Relaxed structures from a DFT study of these cases:
- a regular Si-Si bond near the interface of SiO2 on Si(001) (model 2)
- a regular Si-Si bond with added H and OH near the interface of SiO2 on Si(001) (model 2)

They can include metastable forms and reference structures, such as a clean host or a free molecule. Learned potentials proposed many of the starting structures, and made any amorphous part.

A periodic cell (H8O85Si167), relaxed in r2SCAN:
260
Lattice="12.1738 0 0 0 12.1738 0 0.0833 -0.0539 29.9199" pbc="T T T"
H 12.108 8.179 0.052
Si 9.058 6.949 0.196
Si 7.028 10.752 0.533
O 7.838 7.932 0.646
Si 4.098 5.238 0.655
Si 0.923 0.414 0.822
O 8.59 5.573 0.91
O 3.827 6.785 1.046
H 3.522 1.229 1.075
Si 10.056 3.01 1.09
Si 11.148 7.754 1.086
O 2.027 11.419 1.135
Si 4.906 1.758 1.2
Si 0.018 4.098 1.22
Si 10.897 11.648 1.254
Si 7.3 8.837 1.926
O 2.96 9.09 1.874
Si 6.13 0.05 2.204
Si 8.716 4.589 2.217
Si 1.117 2.333 2.303
Si 4.719 3.749 2.361
Si 3.515 7.64 2.403
Si 2.492 10.556 2.445
Si 9.899 1.149 2.477
Si 12.034 6.066 2.461
Si 10.971 9.654 2.456
Si 6.72 4.264 3.524
Si 5.565 7.989 3.491
Si 7.907 0.657 3.631
Si 9.009 9.182 3.611
Si 4.332 11.487 3.604
Si 2.942 2.996 3.677
Si 1.774 6.667 3.7
Si 10.249 5.452 3.813
Si 0.614 10.215 3.82
Si 11.623 1.807 3.873
Si 6.101 6.113 4.887
Si 3.653 1.15 4.972
Si 7.281 2.47 4.988
Si 2.364 4.826 5.047
Si 9.609 7.341 5.036
Si 4.912 9.701 5.005
Si 8.464 10.985 5.01
Si 0.021 12.097 5.122
Si 10.941 3.648 5.154
Si 1.192 8.419 5.159
Si 5.458 1.816 6.349
Si 4.261 5.463 6.305
Si 1.865 0.55 6.412
Si 9.084 3.023 6.425
Si 7.826 6.688 6.395
Si 11.471 7.874 6.423
Si 3.073 9.077 6.391
Si 6.677 10.345 6.396
Si 10.307 11.53 6.396
Si 0.588 4.255 6.481
Si 6.069 -0.005 7.734
Si 4.841 3.64 7.718
Si 3.643 7.255 7.739
Si 9.714 1.181 7.761
Si 1.215 2.381 7.77
Si 8.466 4.86 7.763
Si 12.108 6.074 7.809
Si 7.243 8.511 7.758
Si 10.901 9.714 7.768
Si 2.445 10.898 7.761
Si 7.899 0.564 9.107
Si 11.556 1.763 9.13
Si 3.022 3.018 9.125
Si 6.649 4.232 9.119
Si 1.794 6.699 9.117
Si 5.426 7.898 9.124
Si 9.075 9.092 9.11
Si 0.581 10.314 9.104
Si 4.254 11.547 9.101
Si 10.289 5.442 9.152
Si 3.624 1.163 10.481
Si 7.263 2.373 10.455
Si 10.917 3.589 10.477
Si 2.387 4.86 10.464
Si 6.051 6.079 10.47
Si 9.694 7.295 10.484
Si 1.173 8.518 10.499
Si 4.821 9.738 10.478
Si 8.493 10.91 10.476
Si 12.16 12.104 10.514
Si 5.451 1.752 11.831
Si 9.085 2.948 11.816
Si 0.557 4.253 11.83
Si 4.22 5.468 11.813
Si 7.873 6.702 11.831
Si 6.65 10.348 11.817
Si 1.825 0.526 11.886
Si 11.505 7.908 11.863
Si 2.985 9.174 11.852
Si 10.328 11.446 11.866
Si 1.22 2.413 13.134
Si 4.855 3.608 13.124
Si 8.47 4.818 13.098
Si 3.596 7.326 13.127
Si 9.661 1.083 13.173
Si 12.053 6.071 13.199
Si 7.292 8.572 13.176
Si 6.003 12.104 13.246
Si 10.938 9.669 13.349
Si 2.389 10.899 13.383
Si 11.555 1.708 14.388
Si 1.752 6.736 14.441
Si 5.441 7.94 14.447
Si 3.068 2.999 14.486
Si 6.674 4.219 14.469
Si 10.197 5.42 14.541
Si 7.835 0.496 14.589
Si 9.052 9.13 14.682
Si 0.558 10.282 14.832
Si 4.256 11.482 14.75
Si 10.896 3.489 15.695
Si 2.514 4.937 15.671
Si 6.149 6.128 15.722
Si 7.365 2.432 15.826
Si 9.126 7.078 15.876
Si 12.133 0.118 16.005
Si 3.659 1.261 15.97
Si 1.313 8.357 16.119
Si 4.945 9.569 16.09
Si 8.487 10.97 16.141
O 7.61 6.604 16.375
Si 0.552 4.332 16.816
Si 4.158 6.018 17.029
H 9.837 7.314 17.135
Si 10.089 0.259 17.222
Si 5.562 1.984 17.203
Si 9.317 2.555 17.165
O 11.852 5.698 17.186
Si 1.781 0.874 17.337
Si 3.374 8.29 17.323
Si 6.791 9.953 17.54
Si 0.304 7.042 17.826
O 5.32 3.325 18.096
O 6.083 0.855 18.246
H 2.155 11.902 18.207
Si 1.443 2.977 18.473
O 9.136 3.314 18.635
Si 4.246 4.392 18.681
O 1.521 6.423 18.752
O 11.364 7.651 18.803
O 3.191 8.705 18.924
O 10.332 10.05 18.913
O 2.882 3.563 18.987
Si 6.041 11.607 19
Si 10.607 11.598 19.325
Si 7.279 8.416 19.391
O 6.332 7.075 19.469
O 8.859 8.01 19.608
Si 10.363 8.603 19.605
O 4.548 11.435 19.617
H 1.439 6.625 19.695
O 0.47 2.943 19.771
O 12.146 11.788 19.845
O 4.82 4.961 20.086
Si 8.924 3.136 20.234
O 7.076 11.63 20.252
O 7.977 1.864 20.509
Si 3.073 8.447 20.521
Si 5.415 6.361 20.624
H 6.884 9.197 20.584
O 9.669 11.996 20.592
O 2.386 0.101 20.835
Si 8.187 0.34 21.007
O 10.333 2.834 20.959
O 8.247 4.427 20.951
O 4.16 7.334 20.995
O 1.545 8.024 20.953
O 11.067 8.803 21.049
Si 3.723 11.363 20.998
Si 0.808 -0.004 21.189
Si 11.92 2.778 21.192
O 3.343 9.824 21.298
O 0.228 1.367 21.813
O 11.827 6.472 21.786
Si 0.12 8.019 21.764
O 6.34 5.97 21.903
O 0.128 3.929 22.24
O 4.635 11.846 22.232
Si 7.355 4.754 22.277
O 0.689 11.02 22.296
H 8.039 0.218 22.459
O 6.584 3.396 22.728
Si 12.041 5.353 22.927
O 0.23 8.688 23.237
O 8.26 5.195 23.553
Si 0.092 10.273 23.581
O 1.18 5.81 23.726
Si 4.636 0.062 23.795
O 10.738 10.771 23.779
O 4.968 1.631 23.852
O 10.815 5.371 23.961
Si 6.155 2.673 24.115
O 3.176 11.933 24.421
Si 9.453 4.809 24.586
O 5.746 11.434 24.635
O 9.623 3.199 24.72
O 7.393 1.881 24.81
O 8.238 10.67 24.78
O 5.593 6.404 24.939
O 6.346 8.912 24.945
O 0.974 10.59 24.904
O 3.262 5.184 25.003
Si 9.761 11.119 25.024
O 5.587 3.806 25.105
O 9.717 0.561 25.227
Si 1.682 5.398 25.191
Si 8.893 1.943 25.43
Si 6.757 10.419 25.354
Si 4.772 5.127 25.497
Si 2.417 11.023 25.511
O 0.981 3.978 25.59
Si 6.059 7.635 25.873
O 3.314 9.729 25.885
O 9.212 5.475 26.046
O 1.327 6.611 26.21
O 10.346 10.194 26.212
O 2.92 2.491 26.576
O 7.392 7.258 26.705
O 0.463 1.558 26.81
Si 1.375 2.922 26.765
O 4.879 7.945 26.932
O 2.199 11.795 26.912
O 8.812 2.257 27.011
O 6.693 10.55 26.985
O 4.748 5.2 27.114
H 3.62 2.674 27.212
Si 8.289 6.035 27.256
Si 3.742 9.022 27.289
O 12.041 8.503 27.485
Si 1.117 7.435 27.593
Si 11.155 9.879 27.565
Si 0.923 0.245 27.679
O 7.317 4.828 27.753
O 2.445 8.309 27.936
O 12.043 11.207 27.852
O 5.435 2.939 28.07
O 1.101 3.712 28.132
Si 5.781 4.531 28.147
O 5.522 0.315 28.247
O 4.423 10.085 28.317
Si 5.845 10.887 28.355
O 9.281 0.157 28.477
Si 8.891 1.731 28.521
O 9.162 6.598 28.505
O 0.937 6.291 28.745
O 10.019 9.795 28.744
Si 5.874 1.694 29.027
O 1.265 0.769 29.176
O 7.468 1.845 29.274
Si 1.307 4.789 29.297
O 9.896 2.644 29.396
O 5.494 5.135 29.611
Si 9.395 11.098 29.567
O 2.886 4.694 29.724

A periodic cell (H8O85Si167), relaxed in HSE06:
260
Lattice="12.1738 0 0 0 12.1738 0 0.0833 -0.0539 29.9199" pbc="T T T"
H 12.082 8.158 0.074
Si 9.036 6.942 0.229
Si 7.031 10.75 0.556
Si 4.097 5.245 0.681
O 7.821 7.923 0.685
Si 0.921 0.412 0.85
O 8.581 5.568 0.948
H 3.523 1.226 1.133
Si 10.048 3.01 1.119
O 3.856 6.79 1.086
Si 11.128 7.747 1.115
Si 4.909 1.754 1.234
Si 0.006 4.101 1.247
O 2.028 11.427 1.171
Si 10.9 11.644 1.289
O 2.962 9.092 1.904
Si 7.295 8.841 1.956
Si 6.138 0.047 2.228
Si 1.113 2.337 2.32
Si 8.716 4.588 2.253
Si 4.725 3.751 2.381
Si 3.52 7.646 2.432
Si 9.902 1.148 2.503
Si 12.025 6.067 2.489
Si 10.971 9.649 2.484
Si 2.495 10.556 2.472
Si 5.566 8 3.521
Si 6.72 4.264 3.55
Si 9.008 9.186 3.635
Si 4.338 11.489 3.624
Si 7.91 0.658 3.654
Si 2.943 2.998 3.69
Si 1.772 6.67 3.717
Si 10.248 5.454 3.841
Si 0.615 10.214 3.841
Si 11.626 1.811 3.891
Si 6.103 6.117 4.904
Si 3.655 1.153 4.983
Si 7.282 2.471 5.007
Si 4.915 9.708 5.028
Si 8.466 10.989 5.029
Si 2.365 4.827 5.058
Si 9.608 7.346 5.055
Si 0.022 12.099 5.135
Si 10.944 3.649 5.173
Si 1.194 8.419 5.177
Si 4.261 5.466 6.314
Si 1.867 0.553 6.42
Si 5.458 1.819 6.361
Si 9.085 3.025 6.439
Si 7.826 6.692 6.41
Si 11.471 7.877 6.436
Si 3.075 9.08 6.405
Si 6.679 10.351 6.413
Si 10.31 11.533 6.408
Si 0.591 4.259 6.494
Si 6.069 0.001 7.744
Si 4.842 3.645 7.725
Si 3.644 7.257 7.746
Si 9.717 1.184 7.77
Si 1.218 2.384 7.776
Si 8.468 4.863 7.771
Si 12.11 6.078 7.818
Si 7.243 8.515 7.769
Si 10.903 9.717 7.778
Si 2.446 10.903 7.768
Si 7.901 0.568 9.111
Si 11.559 1.766 9.133
Si 3.025 3.023 9.128
Si 6.65 4.236 9.123
Si 1.795 6.704 9.121
Si 5.427 7.902 9.129
Si 9.076 9.096 9.115
Si 0.582 10.319 9.108
Si 4.254 11.552 9.104
Si 10.29 5.446 9.157
Si 3.625 1.168 10.481
Si 7.264 2.377 10.454
Si 10.919 3.593 10.476
Si 2.389 4.865 10.463
Si 6.054 6.083 10.47
Si 9.694 7.299 10.486
Si 1.174 8.523 10.5
Si 4.821 9.743 10.477
Si 8.495 10.915 10.477
Si 12.162 12.109 10.515
Si 5.453 1.754 11.826
Si 9.087 2.95 11.81
Si 0.557 4.26 11.824
Si 4.223 5.473 11.807
Si 7.873 6.706 11.829
Si 2.987 9.182 11.847
Si 6.65 10.354 11.811
Si 1.827 0.532 11.882
Si 11.505 7.914 11.861
Si 10.331 11.45 11.863
Si 1.218 2.42 13.123
Si 4.859 3.613 13.111
Si 8.472 4.818 13.089
Si 3.599 7.332 13.114
Si 9.662 1.087 13.164
Si 12.052 6.075 13.191
Si 7.293 8.58 13.166
Si 6.003 12.108 13.241
Si 10.94 9.676 13.345
Si 2.392 10.907 13.374
Si 11.555 1.715 14.375
Si 1.754 6.745 14.421
Si 5.442 7.949 14.433
Si 3.069 3.006 14.464
Si 6.677 4.217 14.457
Si 10.198 5.419 14.529
Si 7.839 0.496 14.577
Si 9.051 9.136 14.67
Si 4.255 11.487 14.742
Si 0.564 10.294 14.819
Si 2.517 4.945 15.644
Si 10.898 3.492 15.686
Si 6.151 6.133 15.695
Si 7.366 2.427 15.814
Si 9.122 7.079 15.854
Si 12.14 0.131 15.988
Si 3.655 1.274 15.95
Si 1.325 8.37 16.093
Si 4.947 9.574 16.078
Si 8.489 10.974 16.126
O 7.608 6.608 16.346
Si 0.557 4.349 16.79
Si 4.159 6.028 16.994
Si 9.316 2.553 17.148
O 11.854 5.718 17.129
H 9.83 7.307 17.115
Si 10.095 0.262 17.197
Si 5.555 1.991 17.183
Si 1.778 0.909 17.321
Si 3.377 8.29 17.306
Si 6.79 9.972 17.527
Si 0.302 7.054 17.78
O 5.33 3.349 18.051
O 6.037 0.866 18.244
H 2.153 11.949 18.203
Si 1.455 3.016 18.458
O 9.125 3.302 18.62
Si 4.264 4.413 18.649
O 1.512 6.434 18.705
O 11.358 7.651 18.758
O 3.196 8.683 18.911
O 10.389 10.062 18.887
O 2.903 3.585 18.953
Si 6.031 11.619 18.993
Si 10.624 11.611 19.302
Si 7.296 8.446 19.382
O 6.357 7.103 19.471
H 1.441 6.649 19.643
O 8.877 8.052 19.586
Si 10.388 8.616 19.577
O 4.552 11.417 19.629
O 0.508 3.007 19.772
O 12.152 11.836 19.834
O 4.846 4.982 20.048
Si 8.939 3.135 20.221
O 7.074 11.649 20.234
O 8 1.865 20.518
Si 3.081 8.429 20.508
Si 5.441 6.371 20.61
H 6.91 9.232 20.573
O 9.668 11.984 20.558
O 2.394 0.093 20.837
O 10.361 2.835 20.914
O 1.56 7.981 20.94
Si 8.198 0.336 20.992
O 8.272 4.419 20.954
O 4.184 7.337 20.986
O 11.101 8.799 21.015
Si 3.719 11.346 21.002
Si 0.814 0.024 21.181
Si 11.941 2.813 21.177
O 3.321 9.81 21.282
O 0.265 1.409 21.794
O 11.815 6.488 21.82
Si 0.137 8.019 21.755
O 6.36 5.961 21.885
O 0.104 3.951 22.25
O 4.622 11.805 22.248
Si 7.372 4.75 22.272
O 0.657 11.065 22.293
H 8.061 0.192 22.442
O 6.595 3.398 22.727
Si 12.027 5.365 22.953
O 0.254 8.717 23.21
O 8.268 5.189 23.553
Si 0.096 10.293 23.575
Si 4.649 0.048 23.802
O 4.995 1.612 23.825
O 1.166 5.808 23.754
O 10.739 10.763 23.803
O 10.808 5.379 23.992
Si 6.155 2.675 24.107
O 3.199 11.943 24.453
Si 9.444 4.816 24.608
O 5.762 11.423 24.638
O 7.392 1.907 24.826
O 9.621 3.211 24.758
O 8.243 10.655 24.812
O 0.988 10.607 24.888
O 3.246 5.204 25.029
O 5.588 6.399 24.952
O 6.349 8.904 24.973
Si 9.762 11.119 25.043
O 5.549 3.8 25.079
O 9.702 0.563 25.226
Si 1.667 5.407 25.219
Si 8.889 1.947 25.45
Si 6.76 10.411 25.375
Si 4.76 5.124 25.501
Si 2.416 11.035 25.524
O 0.975 3.989 25.631
Si 6.045 7.627 25.893
O 3.299 9.74 25.914
O 9.185 5.488 26.062
O 1.305 6.619 26.232
O 10.353 10.213 26.239
O 2.906 2.49 26.594
O 7.364 7.248 26.742
Si 1.369 2.929 26.799
O 0.452 1.571 26.855
O 4.853 7.937 26.933
O 2.179 11.808 26.919
O 8.813 2.236 27.033
O 6.681 10.556 27.003
O 4.751 5.181 27.116
H 3.611 2.659 27.224
Si 8.269 6.03 27.283
Si 3.731 9.02 27.306
O 12.035 8.514 27.514
Si 1.105 7.441 27.615
Si 11.153 9.89 27.592
Si 0.917 0.251 27.707
O 7.306 4.815 27.773
O 12.043 11.212 27.882
O 2.435 8.309 27.953
O 5.418 2.928 28.097
O 1.116 3.718 28.168
Si 5.77 4.517 28.161
O 5.501 0.302 28.283
O 4.428 10.065 28.339
Si 5.84 10.88 28.377
O 9.287 0.164 28.524
Si 8.883 1.73 28.549
O 9.133 6.589 28.539
O 0.924 6.298 28.764
O 10.019 9.805 28.769
Si 5.859 1.683 29.052
O 1.265 0.759 29.206
O 7.452 1.832 29.284
Si 1.296 4.802 29.328
O 9.867 2.654 29.43
O 5.473 5.129 29.617
Si 9.398 11.1 29.601
O 2.864 4.721 29.782
